Relaxed structures: amorphous In41Sn23Ga19W17 oxide

A learned potential made each cell by melting and quenching, and DFT then relaxed it at 0 K.

A cell of the glass, with its volume free (Ga6In14O64Sn8W6), relaxed in r2SCAN+rVV10:
98
Lattice="10.9618 0 0 0 10.9618 0 0 0 10.9618" pbc="T T T"
O 8.319 1.247 0.13
Sn 1.883 4.906 0.105
O 0.415 1.537 0.467
O 5.559 3.492 0.488
O 6.022 8.468 0.551
O 0.698 9.292 0.799
In 4.078 2.155 0.966
O 10.877 4.206 0.974
O 9.586 6.943 1.042
O 3.651 8.178 1.131
O 3.19 0.302 1.195
O 2.453 3.419 1.297
Sn 4.756 9.925 1.399
O 7.861 4.77 1.605
O 9.172 9.693 1.631
O 1.739 6.094 1.762
Ga 0.788 2.694 1.93
O 4.968 6.221 1.918
Ga 10.894 6.106 2.07
In 8.344 0.561 2.209
Sn 5.921 4.518 2.197
O 6.391 10.698 2.288
Ga 10.754 9.163 2.432
Ga 3.255 6.79 2.649
O 10.098 2.078 2.86
O 4.814 3.001 3.074
O 7.31 2.346 3.15
In 8.826 3.758 3.234
O 10.91 7.557 3.342
O 4.217 10.372 3.366
O 10.126 5.239 3.539
O 1.749 2.385 3.58
O 10.728 10.255 3.908
O 3.375 5.464 4.039
O 6.821 4.692 4.09
O 2.762 7.93 4.084
Ga 6.093 10.503 4.138
O 7.951 10.852 4.327
In 0.622 1.025 4.509
In 3.25 3.509 4.465
W 6.357 2.686 4.835
O 8.892 8.004 4.822
Sn 3.346 9.599 4.932
Ga 9.241 9.786 4.934
W 10.12 6.606 5.011
O 5.588 1.098 5.085
O 0.825 6.085 5.35
O 5.338 9.328 5.416
O 5.09 3.658 5.692
O 8.875 5.407 5.718
O 1.858 10.726 5.712
In 2.836 6.489 5.79
O 7.777 2.827 5.905
O 10.351 1.702 6.003
In 6.578 5.768 6.005
O 4.783 6.649 6.431
O 2.401 3.844 6.479
O 9.807 10.07 6.692
O 10.303 7.385 6.82
O 3.174 8.712 6.793
O 7.081 7.698 7.031
Sn 5.239 8.454 7.302
O 3.388 1.587 7.42
In 8.857 4.063 7.502
W 9.929 0.897 7.559
In 1.571 9.746 7.678
O 6.994 4.778 7.772
O 1.944 6.557 7.773
In 8.759 8.473 7.834
O 8.193 0.744 7.921
O 10.584 5.068 7.952
W 2.931 3.259 8.137
O 5.718 10.232 8.19
O 9.999 2.529 8.487
O 4.33 4.254 8.463
W 0.329 6.624 8.474
O 0.281 0.266 8.646
O 0.211 8.568 8.835
Sn 4.366 0.59 8.93
O 6.081 1.839 8.963
O 4.724 7.793 9.2
O 1.644 3.864 9.298
O 2.813 10.267 9.27
O 9.187 7.015 9.398
In 6.186 3.871 9.474
O 8.386 9.633 9.555
Sn 7.179 0.272 9.695
O 3.35 2.066 9.865
O 8.442 4.092 9.901
O 0.684 6.294 10.226
O 6.406 5.988 10.504
In 9.818 2.667 10.615
O 3.589 5.859 10.645
O 5.397 0.11 10.74
In 9.842 8.741 10.766
In 1.62 10.94 10.83
Sn 8.395 5.825 10.881
W 4.921 7.139 10.859

A cell of the glass, with its volume free (Ga7In15O67Sn8W6), relaxed in r2SCAN+rVV10:
103
Lattice="10.9173 0 0 0 10.9173 0 0 0 10.9173" pbc="T T T"
Sn 0.269 4.726 0.032
In 8.821 0.827 0.073
O 2.598 1.222 0.208
O 1.841 5.931 0.233
W 3.699 2.575 0.346
O 7.81 2.684 0.301
O 6.438 10.021 0.322
O 0.45 8.678 0.384
O 6.074 7.244 0.474
O 5.121 4.294 0.763
O 5.158 1.701 1.08
O 10.692 3.17 1.135
O 3.355 8.655 1.194
In 0.749 1.458 1.64
O 2.648 3.425 1.558
O 10.489 5.649 1.697
Sn 6.575 3.273 1.785
Sn 10.171 7.577 1.843
O 8.5 8.684 1.807
O 9.616 0.628 1.996
Sn 4.899 7.458 2.09
In 5.975 0.011 2.214
Ga 2.263 9.348 2.557
O 1.899 0.202 2.812
O 7.793 4.5 2.784
O 0.992 8.012 2.803
O 7.124 1.626 2.907
In 9.838 4.137 2.928
O 3.521 6.335 2.932
O 5.647 9.051 2.995
O 6.299 6.513 3.261
O 5.342 3.609 3.414
In 3.384 4.251 3.363
O 10.687 2.251 3.665
O 9.367 7.125 3.746
In 7.638 8.247 3.822
O 7.841 10.369 3.814
O 4.486 0.471 3.906
W 9.261 0.568 3.856
O 1.522 5.014 3.925
O 3.036 8.823 4.187
Sn 1.99 6.953 4.269
O 10.459 10.288 4.308
Ga 2.657 0.733 4.502
O 2.703 2.577 4.601
W 6.614 5.147 4.555
In 5.825 1.952 4.808
O 9.917 4.604 5.036
O 7.274 3.458 5.123
In 4.85 9.579 5.112
In 0.894 3.406 5.215
O 8.938 1.464 5.406
O 5.095 5.132 5.388
O 6.415 8.363 5.519
O 7.743 6.056 5.606
Ga 9.68 6.62 5.635
O 0.539 7.324 5.579
O 1.577 0.12 5.896
O 3.23 6.753 5.9
O 6.439 0.316 5.982
Ga 8.943 3.25 5.999
In 0.213 9.355 6.152
O 9.216 8.483 6.295
O 3.928 10.815 6.597
O 4.873 2.493 6.727
O 1.806 4.587 6.777
O 10.592 3.04 6.999
O 2.209 8.923 7.108
In 7.432 8.889 7.217
O 8.034 3.713 7.545
In 3.367 3.557 7.598
O 9.875 6.029 7.577
W 3.354 7.136 7.621
O 4.675 8.373 7.639
Sn 5.546 0.837 7.686
Ga 0.272 4.744 7.841
W 2.476 10.63 7.83
O 2.157 1.566 7.976
O 0.306 10.569 8.067
O 4.233 5.55 8.158
O 6.589 10.232 8.533
O 1.79 6.955 8.61
In 0.187 1.844 8.696
O 7.453 7.618 8.93
O 4.065 0.121 8.989
O 9.036 1.885 9.126
O 6.318 2.219 9.054
Ga 8.739 6.192 9.145
W 7.765 3.276 9.249
O 1.028 3.797 9.306
O 3.82 3.317 9.638
O 7.078 4.992 9.635
O 2.08 9.686 9.57
O 9.512 4.541 9.733
In 5.054 9.341 9.728
O 4 7.509 9.831
Ga 0.094 9.947 9.914
In 5.179 5.688 10.108
O 9.084 9.89 10.083
O 0.077 0.787 10.6
Sn 2.121 7.782 10.554
O 9.264 7.073 10.74
Sn 7.806 8.473 10.834

A cell of the glass, with its volume free (Ga7In15O67Sn8W6), relaxed in r2SCAN+rVV10:
103
Lattice="11.076 0 0 0 11.076 0 0 0 11.076" pbc="T T T"
O 6.365 1.538 0.017
Sn 1.297 5.481 0.059
O 2.584 7.053 0.418
O 10.855 8.629 0.438
O 3.508 1.83 0.587
Sn 4.494 6.513 0.555
O 5.066 4.663 0.846
O 3.682 9.842 0.799
O 10.801 2.172 0.897
O 9.252 10.658 0.906
In 1.765 8.999 1.025
In 1.588 1.344 1.136
In 7.497 0.293 1.555
Ga 3.905 3.384 1.551
In 6.953 3.801 1.574
O 0.205 6.067 1.56
O 8.61 7.217 1.554
O 2.358 4.422 1.705
O 9.081 4.554 1.902
O 5.568 10.919 2.143
O 4.992 7.522 2.23
O 1.019 10.647 2.23
O 8.032 2.132 2.275
W 9.676 6.259 2.482
Sn 9.906 2.789 2.682
O 5.235 2.851 2.711
In 10.099 9.976 2.699
Sn 4.261 9.384 2.778
O 6.75 5.362 2.961
O 2.459 8.462 2.984
O 1.991 2.173 3.063
O 10.683 8.013 3.146
Ga 1.741 4.216 3.499
O 7.12 8.109 3.526
O 8.291 10.559 3.561
O 10.476 1.059 3.696
O 11.014 4.088 3.723
O 3.423 11.003 3.843
W 6.045 6.674 3.891
In 5.03 1.302 3.987
Sn 1.427 0.48 4.072
O 4.389 6.09 4.347
O 9.223 6.16 4.255
O 1.655 5.941 4.436
Sn 1.17 7.861 4.451
O 8.757 3.124 4.61
O 4.996 8.924 4.631
In 8.501 1.153 4.877
O 2.908 3.873 4.94
O 0.657 9.864 4.915
In 7.042 9.545 5.007
O 6.519 0.49 5.275
In 9.765 4.653 5.574
O 6.682 6.492 5.597
Ga 3.156 5.632 5.669
O 1.376 1.415 5.885
O 4.457 1.782 5.991
O 2.891 7.675 6.039
Ga 2.816 2.555 6.147
O 0.176 7.575 6.23
Ga 4.021 9.084 6.208
O 8.465 8.759 6.297
O 9.648 0.375 6.489
In 10.393 9.47 6.583
Ga 7.917 7.079 6.812
Ga 10.881 1.622 6.91
O 3.117 10.561 6.907
O 10.76 3.447 6.955
O 4.582 4.976 6.99
O 5.597 9.613 7.179
O 9.139 5.823 7.286
Sn 4.939 0.464 7.409
O 2.196 5.371 7.505
In 1.707 7.367 7.756
O 2.844 2.906 7.943
O 7.868 3.611 8.121
O 6.543 1.245 8.21
O 6.744 7.477 8.222
O 0.71 9.193 8.336
In 0.969 3.713 8.562
W 3.995 4.466 8.594
O 0.459 1.397 8.658
In 1.987 10.948 8.705
O 3.825 8.399 8.758
W 5.573 8.502 9.139
O 3.914 0.541 9.203
O 5.271 3.345 9.177
In 8.942 5.101 9.303
O 9.633 9.872 9.272
W 7.203 2.51 9.362
O 4.365 5.935 9.576
O 0.755 7.015 9.603
O 8.714 1.654 9.748
O 9.116 7.187 9.755
W 10.455 8.353 9.809
O 5.982 10.112 9.873
O 2.46 4.295 9.999
O 10.83 4.548 10.035
In 10.294 0.581 10.448
O 7.54 4.035 10.601
O 5.808 7.694 10.745
O 1.258 10.863 10.689
Sn 4.74 0.334 11.053

A cell of the glass, with its volume free (Ga6In14O64Sn8W6), relaxed in r2SCAN+rVV10:
98
Lattice="10.8546 0 0 0 10.8546 0 0 0 10.8546" pbc="T T T"
O 7.572 2.095 0.225
O 9.962 3.878 0.413
O 0.068 9.671 0.646
O 3.474 1.718 0.687
Ga 8.161 0.429 0.758
Sn 1.802 8.635 0.848
In 0.315 5.569 0.915
Sn 0.901 0.658 1.062
O 5.618 6.849 1.137
O 5.074 10.458 1.318
O 7.851 7.756 1.408
In 6.8 3.615 1.49
O 4.793 4.247 1.478
O 9.88 1.187 1.601
Ga 4.028 6.113 1.721
O 3.393 7.93 1.729
O 1.252 2.549 1.795
In 9.454 8.834 1.807
Sn 3.103 3.307 1.953
O 2.414 5.187 2.035
O 0.683 7.367 2.05
Ga 10.231 3.049 2.103
O 2.134 10.286 2.168
O 7.558 5.276 2.436
O 8.085 10.426 2.418
O 5.957 1.839 2.529
O 8.468 3.041 2.905
O 10.477 4.978 2.911
Sn 6.697 7.023 2.898
In 4.023 9.487 3.041
O 5.981 8.78 3.529
In 8.68 1.091 3.692
O 4.708 6.304 3.676
O 9.616 7.96 3.696
O 3.673 2.624 3.791
O 10.574 2.242 4.037
Sn 0.462 6.791 4.01
Sn 8.711 4.806 4.067
W 5.336 1.901 4.167
O 4.703 0.161 4.428
O 6.238 3.504 4.62
O 7.478 6.294 4.734
O 2.173 6.099 4.836
O 3.303 8.445 4.761
O 10.059 10.791 4.761
O 1.934 0.196 5.005
O 7.049 1.034 5.012
Ga 9.713 9.053 5.21
O 10.171 5.798 5.334
W 3.915 6.509 5.34
In 6.386 9.828 5.272
W 0.597 1.323 5.377
O 0.567 8.354 5.509
O 1.461 2.91 5.803
O 8.8 3.673 5.767
Ga 2.109 9.313 5.81
O 4.238 4.882 5.978
O 8.108 8.915 6.029
O 5.367 7.616 6.083
O 5.169 2.109 6.502
Sn 6.976 3.346 6.478
In 0.062 4.505 6.71
In 7.354 7.051 6.692
O 0.032 0.948 7.027
In 3.366 3.114 7.016
O 3.284 7.028 7.342
O 5.809 10.168 7.26
O 6.797 5.115 7.475
O 2.691 9.765 7.466
O 1.97 4.469 7.757
Ga 5.975 0.993 7.899
In 4.493 8.665 7.941
O 7.418 2.185 8.048
O 0.459 6.465 8.003
O 8.826 7.297 8.171
O 2.531 1.829 8.442
O 10.176 3.635 8.421
O 4.828 3.921 8.53
In 1.331 0.067 8.567
O 10.727 9.354 8.595
O 6.175 7.189 8.786
Sn 2.363 6.098 8.887
W 10.352 7.657 8.99
W 5.717 5.329 9.153
In 1.127 3.105 9.406
O 5.229 1.083 9.573
In 8.662 3.133 9.675
O 4.164 6.004 9.905
O 4.753 9.325 9.913
O 1.613 7.66 9.952
O 0.398 1.276 10.076
O 6.955 4.635 10.269
O 1.663 4.849 10.348
O 7.891 9.941 10.43
O 2.464 10.355 10.431
W 4.205 0.196 10.747
O 10.001 7.073 10.665
In 6.517 8.402 10.76

A cell of the glass, with its volume free (Ga7In13O64Sn8W6), relaxed in r2SCAN+rVV10:
98
Lattice="10.8444 0 0 0 10.8444 0 0 0 10.8444" pbc="T T T"
In 9.458 9.234 0.027
O 4.966 10.461 0.011
O 3.651 5.632 0.073
O 7.063 1.675 0.168
O 7.318 9.467 0.429
Sn 5.104 1.553 0.506
O 7.538 4.122 0.928
O 4.831 7.685 1.033
O 9.362 6.11 1.112
W 8.703 1.809 1.21
In 0.521 6.972 1.188
O 9.414 0.242 1.279
O 10.122 2.977 1.422
Sn 2.877 4.321 1.527
O 4.267 2.863 1.656
Sn 5.831 9.358 1.728
O 1.008 5.08 1.802
O 10.253 8.62 1.939
W 8.003 5.462 2.088
O 6.9 6.815 2.074
O 2.339 7.406 2.264
O 5.055 0.479 2.353
O 7.698 1.831 2.75
O 2.02 3.159 2.96
O 3.993 5.362 3.005
Ga 0.25 3.764 3.053
O 4.507 8.831 3.214
O 9.421 4.77 3.334
In 3.301 1.626 3.382
W 3.655 7.259 3.436
O 6.953 9.802 3.418
O 1.754 0.392 3.595
O 6.97 4.525 3.601
Ga 9.88 8.642 3.694
Sn 6.167 0.796 4.016
O 10.267 2.268 4.086
O 8.551 7.404 4.144
O 4.962 2.519 4.288
Ga 5.253 4.458 4.325
In 8.384 3.151 4.509
O 0.294 7.47 4.55
O 5.254 6.727 4.608
O 0.713 4.681 4.783
In 6.786 8.183 4.846
O 2.797 7.613 4.978
O 10.503 9.915 4.976
Sn 0.533 0.916 5.074
In 9.82 5.969 5.174
O 4.854 10.694 5.32
O 7.397 1.505 5.358
O 3.286 5.026 5.615
Sn 1.213 8.71 5.803
O 1.577 2.435 6.007
O 8.853 4.342 6.078
O 2.088 10.483 6.115
W 1.775 4.248 6.203
O 5.673 4.479 6.223
O 7.609 9.636 6.181
In 4.572 6.561 6.67
O 6.607 7.109 6.849
O 9.724 0.953 6.987
O 9.292 6.857 7.019
O 3.968 8.687 6.981
W 4 10.494 6.958
Sn 7.719 0.587 7.106
O 3.981 1.61 7.083
O 0.899 5.293 7.324
In 7.67 5.315 7.404
Sn 5.15 3.164 7.71
O 0.937 8.273 7.705
In 8.017 8.392 7.787
O 3.078 3.842 7.949
O 6.998 2.269 7.957
O 5.554 10.578 7.994
O 3.74 6.349 8.576
O 2.745 10.666 8.602
Ga 10.261 1.124 8.745
O 0.655 2.468 8.703
O 6.163 4.648 8.788
In 10.482 6.689 8.762
O 7.999 10.382 8.841
In 2.605 1.898 8.929
O 9.168 4.759 9.116
Ga 1.427 9.355 9.2
Ga 2.641 4.955 9.41
O 5.721 8.125 9.352
O 8.803 7.757 9.527
O 4.597 2.32 9.597
In 7.602 3.465 9.71
Ga 6.344 9.965 9.67
O 0.008 10.519 9.655
O 0.966 5.601 9.93
O 9.26 2.117 10.087
O 2.986 8.524 10.086
W 4.288 7.37 10.152
In 10.811 3.78 10.258
O 0.449 8.136 10.336
O 2.177 3.401 10.627

A cell of the glass, with its volume free (Ga7In15O67Sn8W6), relaxed in r2SCAN+rVV10:
103
Lattice="10.9699 0 0 0 10.9699 0 0 0 10.9699" pbc="T T T"
O 3.201 2.831 -0.001
Sn 0.36 6.891 0.212
O 9.717 8.276 0.204
Ga 2.297 9.521 0.452
In 8.039 2.373 0.678
W 10.257 10.568 0.933
In 4.637 1.615 1.061
O 6.911 5.984 1.128
O 8.39 0.35 1.301
O 6.167 2.968 1.497
O 10.048 6.002 1.549
O 6.947 8.693 1.594
O 0.635 9.382 1.629
O 10.822 1.008 1.812
O 0.785 3.593 1.816
Ga 5.639 4.74 1.836
In 8.523 7.405 1.832
Sn 5.056 7.909 1.813
O 3.549 9.31 1.787
O 1.698 6.584 1.97
O 5.721 0.15 2.135
O 3.058 0.991 2.223
O 4.265 5.993 2.177
O 8.875 3.314 2.337
O 9.343 9.501 2.525
Ga 7.367 10.279 2.556
Ga 10.295 4.528 2.689
In 1.444 1.997 3.07
O 3.122 3.712 3.104
W 2.394 5.46 3.185
Sn 4.149 10.628 3.282
O 5.2 8.698 3.623
O 6.177 4.441 3.654
Ga 7.827 3.589 3.848
In 0.011 9.527 3.827
O 0.743 5.077 3.932
O 8.164 7.134 3.893
O 1.423 0.091 4.14
O 1.894 8.4 4.139
O 9.184 4.799 4.399
In 4.667 3.301 4.537
O 7.211 10.336 4.496
O 4.823 1.284 4.564
O 3.104 6.068 4.649
O 0.102 2.569 4.676
O 9.908 0.068 5.071
O 3.747 10.083 5.132
O 7.582 2.326 5.152
Ga 8.21 0.574 5.474
W 8.222 6.482 5.564
In 5.787 9.048 5.571
Sn 0.617 0.936 5.77
W 2.376 8.825 5.795
O 2.402 1.945 5.853
In 10.677 4.296 5.872
O 0.357 9.04 5.99
O 7.251 5.071 6.092
O 3.953 7.902 6.149
O 4.115 4.06 6.333
O 7.219 7.739 6.345
O 9.869 6.528 6.361
In 4.11 0.779 6.521
O 1.395 4.624 6.917
In 3.336 5.937 6.914
O 1.716 7.386 6.989
O 2.336 10.359 7.01
In 7.34 3.228 7.128
Ga 2.554 3.251 7.197
O 5.373 10.186 7.347
O 8.235 0.743 7.35
O 9.44 3.267 7.358
O 5.583 2.098 7.564
W 10.915 8.017 7.733
O 9.261 8.766 7.721
O 0.34 0.975 7.784
O 3.015 1.734 8.397
O 4.276 6.884 8.504
In 6.576 0.51 8.706
Sn 9.66 1.685 8.662
O 6.37 4.332 8.743
O 3.241 4.389 8.717
O 0.702 9.272 8.714
Sn 1.869 0.046 8.905
O 10.753 6.809 9.075
In 4.867 8.776 9.078
Sn 4.627 3.103 9.278
O 7.555 6.886 9.463
O 7.956 1.942 9.625
In 8.475 8.87 9.626
O 6.651 9.691 9.703
O 3.397 10.081 9.838
O 10.713 2.566 10.12
O 9.679 10.762 10.11
O 5.406 1.513 10.155
W 6.955 5.396 10.202
In 3.408 6.149 10.251
O 8.35 4.409 10.574
O 1.475 5.28 10.575
O 1.993 7.851 10.63
O 1.171 0.006 10.812
O 5.126 4.764 10.778
Sn 1.323 3.349 10.874
O 4.86 7.573 10.871
